Relaxed point defects in SiO2 (C2/c)

Each is one defect in a periodic cell, named by the atoms that it adds and removes. Nearby atoms may have rearranged, and its site needn't be the most stable one. Unless it was free, the lattice is the bulk crystal's, which may come from another functional.

One interstitial B atom (BO48Si24, charge -1), loosely relaxed in r2SCAN:
73
Lattice="0 -9.7343 0 5.4785 -4.8672 -6.7682 8.3071 0 6.8049" pbc="T T T"
O 5.369 -13.506 -5.529
O 5.345 -8.534 -5.451
Si 4.129 -4.713 -5.093
Si 4.05 -9.401 -4.944
O 7.716 -9.458 -4.665
O 7.735 -14.319 -4.586
Si 8.203 -10.979 -4.471
Si 8.286 -6.099 -4.413
O 4.647 -10.385 -3.766
O 4.631 -5.588 -3.829
O 7.809 -11.487 -3.008
O 7.999 -6.601 -2.903
Si 4.23 -10.941 -2.316
Si 4.278 -6.083 -2.334
O 2.621 -10.865 -2.156
O 4.807 -7.594 -2.173
O 9.599 -8.541 -2.062
O 2.692 -6.006 -2.106
O 4.7 -2.735 -2.117
O 9.592 -13.179 -1.998
Si 8.228 -12.367 -1.717
Si 1.379 -9.949 -1.68
Si 1.444 -5.08 -1.695
Si 8.389 -7.553 -1.65
O 7.08 -3.754 -1.496
O 4.987 -10.041 -1.204
O 7.107 -8.442 -1.242
O 11.933 -7.718 -1.228
O 4.959 -5.16 -1.188
Si 5.533 -3.654 -1.061
Si 5.51 -8.528 -1.05
Si 12.332 -6.165 -1.019
O 8.215 -11.371 -0.486
O 1.812 -4.101 -0.458
O 1.886 -9.09 -0.412
O 8.821 -6.627 -0.389
O 5.052 -8.022 0.403
O 5.37 -3.07 0.423
O 10.316 -11.054 0.469
B 11.527 -10.57 0.491
O 11.995 -5.688 0.494
Si 8.605 -10.89 1.047
Si 1.455 -3.64 1.049
Si 1.495 -8.564 1.055
Si 8.382 -6.092 1.077
O 1.977 -7.032 1.192
O 8.815 -4.551 1.239
O 6.787 -6.244 1.255
O 2.005 -2.142 1.278
O 8.872 -9.286 1.38
O 6.937 -10.852 1.488
Si 5.531 -7.16 1.673
Si 5.726 -2.117 1.701
O 4.325 -6.183 2.111
O 11.185 -3.783 2.118
O 4.383 -1.266 2.052
O 9.011 -11.917 2.292
O 9.121 -6.884 2.28
Si 9.583 -3.665 2.371
Si 9.609 -8.407 2.504
O 11.234 -8.373 2.46
O 5.895 -8.201 2.845
O 6.008 -3.149 2.924
O 9.277 -4.183 3.866
O 9.198 -8.941 3.97
Si 5.646 -8.612 4.383
O 6.265 -5.254 4.44
Si 5.713 -3.735 4.383
O 5.995 -0.435 4.67
O 6.657 -7.765 5.292
O 8.582 -6.085 5.517
O 8.446 -1.157 5.533
Si 6.969 -6.203 5.609

One interstitial B atom (BO48Si24, charge -3), loosely relaxed in r2SCAN:
73
Lattice="0 -9.7343 0 5.4785 -4.8672 -6.7682 8.3071 0 6.8049" pbc="T T T"
O 5.417 -13.606 -5.565
O 5.379 -8.743 -5.396
Si 4.187 -4.729 -4.997
O 7.783 -14.341 -4.694
O 7.839 -9.483 -4.658
Si 8.181 -6.136 -4.416
Si 8.194 -11.033 -4.207
O 4.373 -10.608 -3.891
O 4.713 -5.674 -3.782
O 7.752 -6.534 -2.917
O 7.854 -11.367 -2.722
Si 4.124 -11.043 -2.363
Si 4.201 -6.068 -2.299
O 9.525 -13.15 -2.162
O 2.612 -5.819 -2.233
O 9.494 -8.326 -2.131
O 4.509 -2.835 -2.065
O 2.581 -10.818 -1.966
O 4.532 -7.63 -2.044
Si 1.377 -9.789 -1.7
Si 8.223 -7.455 -1.667
O 6.978 -3.539 -1.455
O 12.024 -12.479 -1.39
O 5.049 -10.127 -1.415
O 6.946 -8.351 -1.267
O 11.927 -7.644 -1.187
O 4.958 -5.205 -1.163
Si 8.425 -12.427 -1.134
Si 5.375 -8.605 -1.043
Si 5.471 -3.661 -1.023
Si 12.321 -6.095 -0.917
O 8.85 -10.918 -0.509
O 1.866 -8.839 -0.479
O 8.719 -6.525 -0.458
O 1.767 -4.08 -0.48
O 12.088 -10.53 0.373
O 4.819 -8.398 0.462
O 5.16 -3.15 0.479
O 12 -5.72 0.617
B 8.621 -3.446 0.777
Si 8.113 -6.138 1.01
Si 8.455 -11.047 1.124
Si 1.515 -8.508 1.058
O 6.657 -6.8 1.059
Si 1.484 -3.742 1.073
O 7.754 -4.616 1.179
O 1.889 -2.189 1.291
O 6.75 -10.864 1.379
O 8.619 -9.317 1.367
O 1.862 -6.991 1.406
Si 12.347 -9.624 1.679
Si 5.391 -7.496 1.689
Si 5.626 -2.204 1.714
O 11.15 -8.588 1.986
O 9.114 -6.861 2.101
O 4.281 -6.43 2.152
Si 9.836 -3.175 2.225
O 4.279 -1.405 2.157
O 9.826 -11.247 2.262
Si 9.539 -8.44 2.301
O 11.43 -3.68 2.324
O 5.944 -8.381 2.912
O 6.027 -3.116 2.992
O 9.354 -3.78 3.756
O 9.354 -8.801 3.886
Si 5.604 -3.61 4.449
Si 5.585 -8.569 4.468
O 5.99 -5.161 4.616
O 5.95 -0.362 4.838
Si 9.689 -4.823 4.926
O 8.438 -5.799 5.252
O 8.406 -0.948 5.546
Si 6.891 -6.056 5.609

One interstitial B atom (BO48Si24, charge -2, atomic moments summing to 0.4 μB), loosely relaxed in r2SCAN:
73
Lattice="0 -9.7343 0 5.4785 -4.8672 -6.7682 8.3071 0 6.8049" pbc="T T T"
O 5.308 -8.651 -5.569
O 5.385 -13.532 -5.519
O 7.695 -9.454 -4.667
O 7.74 -14.338 -4.589
Si 8.211 -10.962 -4.468
Si 8.264 -6.129 -4.432
O 4.591 -5.597 -3.833
O 4.724 -10.296 -3.703
O 7.854 -11.468 -2.999
O 8.029 -6.63 -2.912
Si 4.252 -10.899 -2.306
Si 4.255 -6.092 -2.336
O 2.636 -10.843 -2.159
O 4.831 -7.582 -2.168
O 2.672 -6.056 -2.072
O 4.717 -2.7 -2.115
O 9.614 -8.564 -2.02
O 9.612 -13.142 -1.945
Si 8.222 -12.369 -1.704
Si 1.393 -9.921 -1.694
Si 1.446 -5.084 -1.669
Si 8.405 -7.568 -1.644
O 7.083 -3.789 -1.578
O 11.961 -7.672 -1.289
O 7.116 -8.448 -1.236
O 4.935 -5.14 -1.21
Si 12.405 -11.016 -1.084
O 4.969 -10.023 -1.14
Si 5.55 -3.65 -1.092
Si 5.518 -8.516 -1.038
Si 12.337 -6.131 -1.042
O 8.057 -11.418 -0.451
O 1.889 -4.082 -0.468
O 1.902 -9.069 -0.417
O 8.813 -6.609 -0.401
O 5.065 -7.97 0.4
O 5.438 -3.081 0.4
O 10.198 -11.235 0.451
B 11.453 -10.636 0.511
O 11.988 -5.667 0.475
Si 1.415 -3.668 1.026
Si 8.619 -10.928 1.052
Si 1.504 -8.57 1.058
Si 8.409 -6.087 1.08
O 1.998 -7.045 1.213
O 8.838 -4.546 1.245
O 6.815 -6.231 1.279
O 1.907 -2.15 1.301
O 8.895 -9.313 1.376
O 6.927 -10.829 1.545
Si 5.536 -7.119 1.68
Si 12.425 -4.704 1.705
Si 5.729 -2.118 1.691
Si 12.315 -9.524 1.799
O 4.344 -1.305 1.975
O 4.332 -6.126 2.087
O 11.191 -3.769 2.131
O 9.172 -6.901 2.244
Si 9.59 -3.645 2.384
O 8.941 -2.193 2.375
Si 9.657 -8.43 2.477
O 11.274 -8.413 2.477
O 5.842 -8.179 2.843
O 5.945 -3.162 2.911
O 9.307 -4.214 3.868
O 9.212 -8.92 3.957
Si 5.662 -8.56 4.4
O 6.311 -5.255 4.387
Si 5.728 -3.751 4.387
O 5.995 -0.391 4.663
O 6.714 -7.724 5.248
O 8.454 -1.113 5.531
O 8.556 -6.007 5.618

One interstitial B atom (BO48Si24, atomic moments summing to 0.5 μB), loosely relaxed in r2SCAN:
73
Lattice="0 -9.7343 0 5.4785 -4.8672 -6.7682 8.3071 0 6.8049" pbc="T T T"
O 5.394 -8.515 -5.546
O 5.416 -13.483 -5.445
Si 4.145 -4.659 -5.064
Si 4.307 -9.543 -4.953
O 7.77 -9.413 -4.778
O 7.802 -14.265 -4.731
Si 8.226 -6.064 -4.489
O 4.501 -5.632 -3.817
O 4.828 -10.137 -3.562
O 7.784 -11.446 -3.059
O 7.75 -6.548 -3.021
Si 4.225 -10.857 -2.26
Si 4.081 -6.076 -2.319
O 4.686 -2.665 -2.269
O 2.613 -10.813 -2.221
O 9.457 -8.394 -2.229
O 2.471 -6.001 -2.171
O 9.525 -13.238 -2.136
O 4.556 -7.582 -1.995
Si 10.974 -8.769 -1.88
Si 8.217 -12.363 -1.799
Si 8.196 -7.479 -1.781
O 6.968 -8.432 -1.352
O 6.998 -3.62 -1.412
O 4.818 -5.1 -1.251
Si 5.4 -3.602 -1.159
O 11.91 -12.588 -1.075
O 11.067 -10.141 -1.073
O 11.77 -7.596 -1.125
O 4.857 -10.025 -1.018
Si 5.401 -8.503 -0.957
Si 12.32 -6.086 -1.018
Si 12.326 -11.083 -0.677
O 8.556 -11.389 -0.57
O 1.739 -8.97 -0.557
O 1.75 -4.066 -0.587
O 8.681 -6.567 -0.544
O 5.028 -2.959 0.266
O 12.042 -5.585 0.482
O 5.19 -8.024 0.562
Si 8.331 -10.86 0.923
O 12.467 -10.848 0.905
Si 1.504 -3.601 0.933
Si 1.502 -8.505 0.969
Si 8.446 -6.072 0.97
O 8.917 -9.37 1.097
O 2.025 -6.983 1.111
O 9.012 -4.572 1.09
O 2.025 -2.09 1.132
O 6.742 -10.753 1.193
O 6.861 -6.127 1.298
Si 5.591 -2.115 1.544
Si 5.631 -7.061 1.771
O 9.125 -11.814 1.977
O 9.261 -6.985 2.033
O 11.254 -8.715 2.067
O 4.362 -6.136 2.142
O 11.239 -3.667 2.106
Si 2.749 -6.07 2.244
Si 9.63 -3.595 2.23
O 4.345 -1.287 2.162
Si 9.667 -8.529 2.258
B 6.529 -3.541 2.475
O 6.096 -7.925 3.058
O 6.342 -4.284 3.543
O 9.215 -9.002 3.737
O 9.228 -4.05 3.724
Si 5.647 -8.504 4.498
O 6.052 -0.322 4.654
Si 9.644 -9.918 5.002
Si 9.565 -4.993 4.989
O 8.236 -5.83 5.367
O 8.424 -1.162 5.415

One interstitial B atom (BO48Si24, charge +2, atomic moments summing to 0.6 μB), loosely relaxed in r2SCAN:
73
Lattice="0 -9.7343 0 5.4785 -4.8672 -6.7682 8.3071 0 6.8049" pbc="T T T"
O 5.4 -8.871 -5.282
O 5.324 -12.931 -5.196
Si 4.386 -4.961 -5.214
B 4.149 -12.121 -5.05
Si 4.092 -9.699 -5.048
O 7.681 -14.202 -4.673
O 7.919 -9.297 -4.663
Si 8.344 -10.834 -4.419
Si 8.122 -6.017 -4.412
O 4.235 -11.002 -3.945
O 4.17 -5.557 -3.753
O 7.851 -11.314 -2.961
O 7.783 -6.389 -2.885
Si 4.077 -11.081 -2.192
O 4.601 -7.67 -2.213
Si 4.126 -6.129 -2.248
O 9.528 -13.177 -2.135
O 9.417 -8.376 -2.149
O 4.491 -2.863 -1.967
O 2.549 -10.741 -1.923
O 11.316 -10.119 -1.822
O 2.592 -6.047 -1.77
Si 8.265 -12.266 -1.718
Si 8.247 -7.375 -1.69
Si 1.436 -4.943 -1.679
O 5.066 -10.065 -1.457
O 12.021 -12.621 -1.362
O 7.018 -8.322 -1.274
O 5.096 -5.285 -1.267
O 7.01 -3.472 -1.339
O 11.823 -7.69 -1.17
Si 12.361 -11.085 -1.105
Si 5.441 -8.513 -1.106
Si 12.202 -6.127 -1.069
Si 5.469 -3.744 -0.981
O 8.806 -6.48 -0.467
O 8.674 -11.364 -0.442
O 1.476 -8.822 -0.414
O 1.697 -3.953 -0.438
O 5.057 -8.045 0.394
O 11.764 -5.595 0.415
O 5.124 -3.354 0.536
O 12.234 -11.002 0.649
Si 8.475 -6.05 1.046
Si 8.283 -10.93 1.056
Si 1.476 -8.305 1.094
Si 1.476 -3.61 1.109
O 2.077 -6.83 1.211
O 8.655 -9.374 1.276
O 6.882 -6.215 1.273
O 9.003 -4.529 1.281
O 1.727 -2.043 1.349
O 6.726 -11.159 1.354
Si 5.611 -7.147 1.639
Si 5.49 -2.374 1.77
O 11.433 -3.407 1.858
O 11.113 -8.854 2.023
O 9.23 -11.765 2.107
O 9.272 -6.97 2.124
O 4.213 -1.42 2.075
O 4.446 -6.158 2.16
Si 9.53 -8.537 2.337
Si 9.77 -3.532 2.277
O 6.017 -8.153 2.845
O 5.959 -3.3 3.022
O 9.694 -4.041 3.787
O 9.22 -8.957 3.853
Si 5.601 -8.59 4.335
Si 5.518 -3.711 4.518
O 5.93 -0.417 4.57
Si 9.535 -9.841 5.16
O 8.369 -5.761 5.369
O 8.317 -1.099 5.492

One interstitial Na atom (NaO48Si24, charge +1), relaxed in r2SCAN:
73
Lattice="0 -9.7343 0 5.4785 -4.8672 -6.7682 8.3071 0 6.8049" pbc="T T T"
O 5.261 -13.383 -5.556
O 5.49 -8.802 -5.398
Si 4.119 -4.661 -5.02
O 7.595 -14.206 -4.608
Si 8.12 -5.976 -4.405
O 4.478 -10.794 -4.027
O 4.658 -5.385 -3.681
O 7.917 -11.333 -2.966
O 7.851 -6.452 -2.892
Si 4.166 -10.998 -2.463
O 2.617 -10.734 -2.153
Si 4.255 -5.986 -2.241
O 9.564 -8.332 -2.077
O 4.728 -7.52 -2.109
O 2.654 -5.904 -2.089
O 4.502 -2.787 -2.056
O 9.451 -13.275 -2.017
O 11.46 -5.207 -1.834
Si 8.26 -12.247 -1.685
Si 1.381 -9.818 -1.697
Si 8.312 -7.399 -1.675
Si 1.41 -4.963 -1.691
O 5.122 -10.062 -1.555
O 11.874 -12.383 -1.397
O 7.096 -8.36 -1.252
O 6.974 -3.385 -1.271
Si 5.501 -8.558 -1.147
O 11.986 -7.642 -1.138
O 5.008 -5.133 -1.058
Si 5.407 -3.564 -0.984
Si 12.401 -6.104 -0.874
O 8.712 -11.279 -0.477
O 1.869 -4.011 -0.472
O 1.816 -8.903 -0.443
O 8.772 -6.457 -0.441
O 11.913 -10.369 0.315
O 5.055 -8.341 0.394
O 5.153 -3.077 0.559
O 12.137 -5.795 0.675
Si 8.375 -10.837 1.032
Si 1.385 -8.429 1.032
Si 8.416 -6.185 1.095
Si 1.562 -3.646 1.063
O 6.766 -10.826 1.246
O 1.894 -6.91 1.24
O 8.925 -9.349 1.291
O 6.869 -6.641 1.337
O 1.891 -2.088 1.318
O 8.496 -4.594 1.432
Si 12.466 -9.665 1.662
Si 5.535 -7.515 1.672
Si 5.524 -1.98 1.72
Na 5.947 -4.757 1.855
O 4.397 -6.396 2.038
O 2.545 -4.515 2.037
O 11.048 -3.853 2.003
O 9.059 -11.858 2.084
O 9.395 -6.928 2.126
O 4.239 -1.113 2.081
O 11.321 -8.685 2.236
Si 2.805 -6.089 2.286
Si 9.738 -8.484 2.398
Si 9.491 -3.651 2.351
O 5.859 -8.432 2.936
O 5.983 -2.893 3.002
O 9.24 -8.87 3.878
O 9.24 -4.017 3.894
Si 5.551 -8.589 4.514
O 6.164 -5.069 4.455
Si 5.673 -3.517 4.482
O 8.477 -5.917 5.503
O 8.467 -1.043 5.517
Si 6.874 -6.002 5.614

One interstitial S atom (O48SSi24, charge -2), loosely relaxed in r2SCAN:
73
Lattice="0 -9.7343 0 5.4785 -4.8672 -6.7682 8.3071 0 6.8049" pbc="T T T"
O 5.401 -13.476 -5.342
O 5.452 -8.593 -5.185
Si 4.157 -9.554 -5.074
O 7.855 -14.207 -4.673
O 7.916 -9.348 -4.639
Si 8.237 -10.91 -4.378
Si 8.231 -6.01 -4.4
O 4.464 -10.628 -3.88
O 4.598 -5.583 -3.875
O 7.765 -11.296 -2.884
O 7.843 -6.383 -2.879
Si 4.189 -6.029 -2.404
O 9.514 -13.154 -2.253
Si 4.194 -10.976 -2.338
O 4.597 -7.591 -2.242
O 9.492 -8.276 -2.062
O 2.618 -5.851 -2.079
O 2.625 -10.841 -1.985
O 4.658 -2.751 -2.036
Si 8.303 -12.285 -1.706
Si 1.376 -9.881 -1.628
Si 8.262 -7.342 -1.646
Si 1.305 -5.03 -1.604
O 5.05 -10.008 -1.361
O 6.996 -8.272 -1.283
O 5.052 -5.209 -1.281
O 7.077 -3.53 -1.29
O 11.922 -7.619 -1.196
Si 12.303 -11.161 -1.08
Si 5.398 -8.45 -1.137
Si 12.32 -6.077 -0.97
Si 5.5 -3.685 -1.018
O 8.648 -11.342 -0.441
O 1.804 -8.884 -0.432
O 8.679 -6.439 -0.377
O 1.756 -4.049 -0.386
S 11.324 -12.818 -0.113
O 4.911 -7.978 0.309
O 12.132 -10.233 0.367
O 5.169 -3.293 0.512
O 11.982 -5.76 0.58
Si 8.373 -10.968 1.094
Si 1.473 -8.444 1.086
Si 1.503 -3.596 1.134
Si 8.304 -6.129 1.167
O 6.788 -11.119 1.337
O 8.832 -9.437 1.324
O 1.913 -6.905 1.304
O 1.925 -2.049 1.309
O 6.751 -6.453 1.372
O 8.648 -4.579 1.457
Si 5.451 -7.359 1.71
Si 12.347 -4.613 1.688
Si 5.569 -2.339 1.763
O 4.311 -1.417 2.128
O 9.147 -11.874 2.196
O 11.227 -8.632 2.215
O 9.222 -7 2.168
O 4.331 -6.292 2.211
Si 9.639 -8.533 2.405
O 11.09 -3.96 2.51
Si 9.506 -3.685 2.512
O 5.643 -8.605 2.677
O 5.99 -3.259 3.01
O 9.275 -9.014 3.891
O 9.05 -4.063 4.018
O 6.835 -7.331 4.312
Si 5.699 -8.509 4.381
Si 5.609 -3.668 4.538
O 6.081 -0.371 4.648
O 5.926 -5.186 4.807
O 8.481 -6.05 5.641
O 8.45 -1.064 5.626

One interstitial S atom (O48SSi24), loosely relaxed in r2SCAN:
73
Lattice="0 -9.7343 0 5.4785 -4.8672 -6.7682 8.3071 0 6.8049" pbc="T T T"
O 5 -4.383 -5.878
O 5.377 -8.578 -5.426
S 5.4 -12.649 -5.162
Si 4.099 -9.464 -4.995
O 7.952 -14.201 -4.703
O 7.867 -9.309 -4.74
Si 8.244 -6.031 -4.443
O 4.45 -5.987 -3.831
O 4.571 -10.367 -3.737
O 7.861 -11.312 -3.048
O 7.809 -6.477 -2.949
Si 4.143 -10.894 -2.268
Si 4.093 -6.156 -2.264
O 9.44 -8.438 -2.207
O 9.511 -13.182 -2.142
O 2.547 -10.769 -2.1
O 2.516 -5.895 -2.082
O 4.529 -2.713 -2.115
O 4.464 -7.661 -1.851
Si 8.255 -12.242 -1.775
Si 8.244 -7.459 -1.735
O 11.923 -7.713 -1.459
O 4.991 -5.165 -1.359
O 6.996 -3.448 -1.423
O 6.968 -8.332 -1.258
O 4.971 -10.079 -1.128
Si 5.42 -3.63 -1.132
O 11.833 -12.479 -1.048
Si 12.265 -6.212 -1.023
Si 12.263 -10.928 -0.904
Si 5.407 -8.54 -0.88
O 8.658 -11.308 -0.515
O 1.834 -8.897 -0.475
O 8.798 -6.567 -0.504
O 1.737 -3.957 -0.513
O 5.104 -3.219 0.39
O 11.691 -6.162 0.505
O 11.881 -10.34 0.553
O 5.126 -8.162 0.668
Si 8.394 -10.956 1.038
Si 1.828 -8.287 1.008
O 2.562 -6.853 1.044
Si 8.396 -6.108 0.985
Si 1.474 -3.546 1.021
O 6.82 -6.281 1.17
O 8.729 -4.546 1.198
O 1.916 -2.012 1.235
O 6.824 -11.148 1.349
O 8.825 -9.425 1.316
Si 12.154 -5.206 1.712
Si 5.559 -2.359 1.671
Si 5.646 -7.145 1.822
O 9.279 -11.889 2.032
O 9.156 -6.959 2.136
O 11.077 -4.12 2.204
O 4.347 -1.416 2.15
O 11.166 -8.566 2.299
O 4.569 -6.044 2.322
Si 2.966 -5.919 2.305
Si 9.525 -3.717 2.337
Si 9.56 -8.496 2.427
O 5.949 -3.414 2.826
O 6.142 -8.023 3.086
O 9.067 -4.089 3.838
O 9.112 -8.942 3.913
Si 5.554 -3.774 4.343
Si 5.636 -8.484 4.555
O 5.948 -5.289 4.709
O 6.002 -0.3 4.794
Si 9.576 -4.953 5.111
Si 9.597 -9.865 5.158
O 8.366 -5.891 5.604
O 8.382 -1.104 5.598

One interstitial S atom (O48SSi24, charge +2), loosely relaxed in r2SCAN:
73
Lattice="0 -9.7343 0 5.4785 -4.8672 -6.7682 8.3071 0 6.8049" pbc="T T T"
O 5.328 -8.714 -5.532
O 5.395 -13.411 -5.365
Si 4.122 -9.629 -4.987
Si 4.171 -4.564 -4.891
O 7.8 -14.319 -4.74
O 7.736 -9.324 -4.573
Si 8.207 -6.129 -4.525
Si 8.223 -10.83 -4.322
O 4.53 -5.846 -4.013
O 4.564 -10.487 -3.702
O 7.834 -6.544 -3.007
O 7.818 -11.21 -2.791
O 9.442 -13.205 -2.553
Si 4.172 -6.2 -2.445
Si 4.189 -10.922 -2.191
O 4.644 -7.709 -2.188
O 2.576 -6.071 -2.211
O 9.498 -8.402 -2.088
O 2.584 -10.797 -1.977
O 4.635 -2.718 -1.988
Si 8.252 -12.388 -1.794
Si 8.262 -7.427 -1.731
Si 1.359 -9.811 -1.646
Si 1.348 -5.214 -1.627
O 4.981 -5.234 -1.434
O 7.045 -3.61 -1.367
O 11.641 -12.503 -1.24
O 7.038 -8.33 -1.21
O 4.983 -10.023 -1.1
O 11.771 -7.436 -1.138
Si 12.286 -5.929 -1.115
Si 5.452 -3.742 -1.051
Si 5.444 -8.481 -1.007
Si 12.324 -10.953 -0.899
O 1.757 -8.76 -0.488
O 8.757 -6.42 -0.536
O 8.917 -11.796 -0.381
O 1.829 -4.273 -0.417
S 10.546 -13.464 0
O 11.755 -5.04 0.343
O 5.064 -7.853 0.437
O 5.177 -3.456 0.515
O 11.979 -10.68 0.636
Si 8.406 -6.102 0.997
Si 1.445 -3.674 1.036
Si 8.413 -11.13 1.066
Si 1.522 -8.434 1.074
O 6.819 -11.244 1.156
O 8.888 -9.605 1.202
O 6.816 -5.958 1.209
O 1.883 -2.128 1.16
O 9.162 -4.644 1.337
O 1.986 -6.931 1.391
Si 5.572 -6.91 1.636
Si 5.569 -2.404 1.68
O 9.059 -7.13 2.037
O 4.323 -1.44 2.02
O 11.174 -8.675 2.149
O 4.349 -6.055 2.234
O 9.127 -11.959 2.27
Si 9.573 -8.634 2.316
O 11.275 -3.779 2.64
Si 9.651 -3.692 2.634
O 6.17 -7.872 2.824
O 6.055 -3.178 3.027
O 9.162 -9.052 3.822
O 9.057 -4.251 4
Si 5.558 -8.49 4.147
Si 5.614 -3.586 4.522
O 6.109 -0.238 4.455
O 6.122 -5.089 4.849
O 8.423 -6.194 5.604
O 8.388 -0.944 5.71

One interstitial S atom (O48SSi24, charge +4), loosely relaxed in r2SCAN:
73
Lattice="0 -9.7343 0 5.4785 -4.8672 -6.7682 8.3071 0 6.8049" pbc="T T T"
Si 6.935 -13.19 -5.55
O 5.408 -8.718 -5.48
O 5.356 -13.091 -5.142
O 7.883 -9.261 -4.624
O 7.658 -14.178 -4.496
Si 8.304 -10.807 -4.392
Si 8.093 -5.99 -4.39
Si 4.335 -3.813 -4.019
O 4.287 -10.579 -3.907
O 4.566 -5.34 -3.592
O 7.889 -11.251 -2.891
O 7.756 -6.512 -2.879
O 4.583 -2.891 -2.451
Si 4.115 -10.95 -2.358
O 9.57 -8.444 -2.172
Si 4.202 -6.104 -2.188
O 9.451 -13.254 -2.095
O 4.735 -7.624 -2.137
O 2.601 -6.056 -2.026
O 2.582 -10.847 -1.891
Si 8.283 -7.566 -1.819
Si 8.255 -12.256 -1.684
Si 1.372 -5.086 -1.612
Si 1.369 -9.859 -1.474
O 5.093 -10.122 -1.395
O 6.961 -3.446 -1.314
O 11.881 -12.548 -1.244
O 7.108 -8.422 -1.171
Si 12.319 -11.007 -1.1
Si 5.492 -8.576 -1.052
O 4.959 -5.196 -1.064
Si 5.398 -3.658 -1.075
O 8.942 -6.579 -0.484
O 1.849 -4.052 -0.466
O 8.699 -11.413 -0.37
O 1.686 -8.877 -0.276
O 4.836 -2.884 0.2
O 11.849 -10.405 0.343
O 5.074 -8.133 0.442
S 10.51 -7.413 0.403
O 11.472 -6.29 0.354
Si 8.33 -5.946 0.953
Si 1.525 -3.582 1.046
Si 8.228 -10.975 1.096
O 6.635 -10.975 1.231
O 2.03 -6.829 1.287
O 6.867 -6.35 1.259
O 8.935 -4.536 1.284
O 1.816 -2.008 1.276
O 8.766 -9.446 1.399
Si 12.471 -9.651 1.609
Si 5.371 -2.181 1.568
Si 5.523 -7.218 1.694
O 9.518 -7.045 1.753
O 11.216 -8.568 2.02
O 4.413 -6.147 2.134
O 4.207 -1.274 2.182
O 8.904 -11.857 2.282
O 11.155 -3.462 2.355
Si 9.63 -8.695 2.491
Si 9.549 -3.578 2.49
O 5.844 -3.348 2.609
O 5.99 -8.136 2.931
O 9.176 -4.232 3.899
O 9.349 -8.916 4.008
Si 5.63 -3.826 4.121
Si 5.552 -8.522 4.435
O 6.114 -5.316 4.456
O 5.949 -0.355 4.665
O 6.534 -2.884 5.142
Si 6.846 -1.357 5.477
O 8.443 -6.021 5.622
O 8.365 -1.015 5.681

One interstitial S atom (O48SSi24, charge -1, atomic moments summing to 0.7 μB), loosely relaxed in r2SCAN:
73
Lattice="0 -9.7343 0 5.4785 -4.8672 -6.7682 8.3071 0 6.8049" pbc="T T T"
O 5.42 -13.548 -5.31
O 5.448 -8.509 -5.227
Si 4.136 -9.427 -5.041
O 7.891 -14.205 -4.653
O 7.866 -9.363 -4.644
Si 8.201 -10.921 -4.401
Si 8.262 -6.015 -4.393
O 4.456 -10.568 -3.915
O 4.584 -5.662 -3.839
O 7.77 -11.331 -2.902
O 7.853 -6.424 -2.887
Si 4.192 -10.984 -2.379
Si 4.162 -6.072 -2.358
O 9.565 -13.13 -2.219
O 4.594 -7.624 -2.222
O 9.49 -8.349 -2.099
O 2.581 -5.907 -2.06
O 4.68 -2.763 -2.123
O 2.62 -10.857 -2.029
Si 8.289 -12.3 -1.709
Si 8.273 -7.398 -1.666
Si 1.369 -9.911 -1.641
Si 1.303 -5.032 -1.584
O 5.049 -10.05 -1.369
O 7.006 -8.318 -1.282
O 5.002 -5.203 -1.258
O 7.085 -3.58 -1.326
O 11.881 -7.617 -1.238
Si 5.409 -8.499 -1.147
Si 5.492 -3.679 -1.059
Si 12.284 -11.032 -0.96
Si 12.31 -6.095 -0.974
O 8.637 -11.374 -0.436
O 1.789 -8.936 -0.425
O 8.713 -6.501 -0.394
O 1.78 -4.024 -0.405
S 11.36 -12.618 0.098
O 4.912 -8.014 0.297
O 12.007 -10.035 0.376
O 5.173 -3.209 0.454
O 11.984 -5.727 0.564
Si 8.4 -10.973 1.103
Si 1.485 -8.48 1.092
Si 8.301 -6.123 1.121
Si 1.513 -3.571 1.115
O 8.92 -9.462 1.315
O 1.893 -6.929 1.284
O 6.719 -6.342 1.296
O 1.991 -2.041 1.284
O 6.818 -11.081 1.381
O 8.702 -4.587 1.401
Si 5.446 -7.278 1.622
Si 5.587 -2.316 1.74
Si 12.384 -4.687 1.754
O 9.177 -11.904 2.188
O 9.104 -7.015 2.199
O 4.302 -6.29 2.181
O 4.359 -1.376 2.171
O 11.229 -8.504 2.303
Si 9.628 -8.516 2.428
O 11.103 -3.984 2.497
Si 9.51 -3.72 2.511
O 5.78 -8.486 2.622
O 5.995 -3.286 2.959
O 9.234 -9.026 3.897
O 9.037 -4.119 4
Si 5.662 -8.557 4.242
Si 5.608 -3.692 4.483
O 6.814 -7.512 4.683
O 5.988 -5.218 4.718
O 6.02 -0.331 4.715
O 8.43 -1.1 5.586
O 8.449 -5.989 5.742
